Relaxed crystal structures

Sr3Ag2Ge3 (Cmcm), relaxed in r2SCAN:
{"group": "Cmcm", "cell": {"a": 4.569, "b": 11.445, "c": 16.082}, "sites": [["Sr", "4c", 0, 0.0863, 0.25], ["Sr", "8f", 0, 0.3661, 0.1006], ["Ag", "8f", 0, 0.3405, 0.6128], ["Ge", "4c", 0, 0.7949, 0.25], ["Ge", "8f", 0, 0.0839, 0.0459]]}

ThAg8Al4 (I4/mmm), relaxed in r2SCAN:
{"group": "I4/mmm", "cell": {"a": 9.298, "c": 5.369}, "sites": [["Th", "2a", 0, 0, 0], ["Ag", "8i", 0.3457, 0, 0], ["Ag", "8j", 0.2821, 0.5, 0], ["Al", "8f", 0.25, 0.25, 0.25]]}

ThAg8Al4 (I4/mmm), relaxed in r2SCAN:
{"group": "I4/mmm", "cell": {"a": 9.418, "c": 5.412}, "sites": [["Th", "2a", 0, 0, 0], ["Al", "8i", 0.3551, 0, 0], ["Ag", "8j", 0.2782, 0.5, 0], ["Ag", "8f", 0.25, 0.25, 0.25]]}

BaIn2 (Imma), no spin, relaxed in r2SCAN:
{"group": "Imma", "cell": {"a": 5.279, "b": 8.611, "c": 8.613}, "sites": [["Ba", "4e", 0, 0.25, 0.5473], ["In", "8h", 0, 0.0687, 0.1606]]}
